Relaxed surfaces of CaRu45W4Os6 (P-6m2)

Miller indices refer to the conventional cell with roughly a = 5.4 Å, c = 30.2 Å. A slab's termination, or an adsorbate's site, needn't be the most stable one. Unless it was free, the lattice is the bulk crystal's, which may come from another functional.

A (0001) slab with Ca2Os6Ru42W4 beyond the crystal's formula (Ca3Os12Ru87W8), relaxed in r2SCAN:
110
Lattice="5.4412 0 0 -2.7206 4.7122 0 0 0 75.5693" pbc="T T F"
Ca 0 0 7.45
Os 1.38 0.797 9.843
Os 4.061 0.797 9.843
Os 2.721 3.118 9.843
W 0 3.141 9.879
Ru 0 0 11.902
Ru 2.721 0.011 11.974
Ru 1.37 2.351 11.974
Ru 4.072 2.351 11.974
Ru 1.338 0.773 14.144
Ru 4.103 0.773 14.144
W 0 3.141 14.087
Ru 2.721 3.167 14.144
Ru 0 0 16.248
Ru 2.721 0.005 16.285
Ru 1.364 2.354 16.285
Ru 4.077 2.354 16.285
Ru 1.348 0.778 18.41
Ru 4.093 0.778 18.41
Ru 0 3.141 18.384
Ru 2.721 3.156 18.41
Ru 0 0 20.523
Ru -1.358 2.357 20.523
Ru 1.358 2.357 20.523
Ru 0 4.71 20.523
Ru 1.356 0.783 22.649
Ru 4.085 0.783 22.649
Ru 0 3.141 22.65
Ru 2.721 3.146 22.649
Ru 0 0 24.778
Ru -1.358 2.357 24.772
Ru 1.358 2.357 24.772
Ru 0 4.71 24.772
Ru 1.351 0.78 26.889
Ru 4.09 0.78 26.889
Ru 0 3.141 26.917
Ru 2.721 3.152 26.889
Ru 0 0 29.049
Ru 2.721 0.007 29.013
Ru 1.366 2.353 29.013
Ru 4.075 2.353 29.013
Ru 1.349 0.779 31.147
Ru 4.093 0.779 31.147
Ru 2.721 3.155 31.147
W 0 3.141 31.227
Ru 2.721 0.013 33.319
Ru 1.371 2.35 33.319
Ru 4.07 2.35 33.319
Ru 0 0 33.354
Os 1.368 0.79 35.428
Os 4.073 0.79 35.428
Os 2.721 3.132 35.428
W 0 3.141 35.675
Ca 0 0 37.785
Ru 2.721 0.039 37.785
Ru 1.394 2.337 37.785
Ru 4.047 2.337 37.785
W 0 3.141 39.894
Os 1.368 0.79 40.141
Os 4.073 0.79 40.141
Os 2.721 3.132 40.141
Ru 0 0 42.215
Ru 2.721 0.013 42.251
Ru 1.371 2.35 42.251
Ru 4.07 2.35 42.251
W 0 3.141 44.342
Ru 1.349 0.779 44.422
Ru 4.093 0.779 44.422
Ru 2.721 3.155 44.422
Ru 0 0 46.52
Ru 2.721 0.007 46.557
Ru 1.366 2.353 46.557
Ru 4.075 2.353 46.557
Ru 1.351 0.78 48.681
Ru 4.09 0.78 48.681
Ru 0 3.141 48.652
Ru 2.721 3.152 48.681
Ru 0 0 50.791
Ru -1.358 2.357 50.797
Ru 1.358 2.357 50.797
Ru 0 4.71 50.797
Ru 1.356 0.783 52.921
Ru 4.085 0.783 52.921
Ru 0 3.141 52.92
Ru 2.721 3.146 52.921
Ru 0 0 55.046
Ru -1.358 2.357 55.047
Ru 1.358 2.357 55.047
Ru 0 4.71 55.047
Ru 1.348 0.778 57.16
Ru 4.093 0.778 57.16
Ru 0 3.141 57.185
Ru 2.721 3.156 57.16
Ru 0 0 59.321
Ru 2.721 0.005 59.285
Ru 1.364 2.354 59.285
Ru 4.077 2.354 59.285
Ru 1.338 0.773 61.425
Ru 4.103 0.773 61.425
Ru 2.721 3.167 61.425
W 0 3.141 61.482
Ru 2.721 0.011 63.595
Ru 1.37 2.351 63.595
Ru 4.072 2.351 63.595
Ru 0 0 63.667
Os 1.38 0.797 65.726
Os 4.061 0.797 65.726
W 0 3.141 65.691
Os 2.721 3.118 65.726
Ca 0 0 68.119
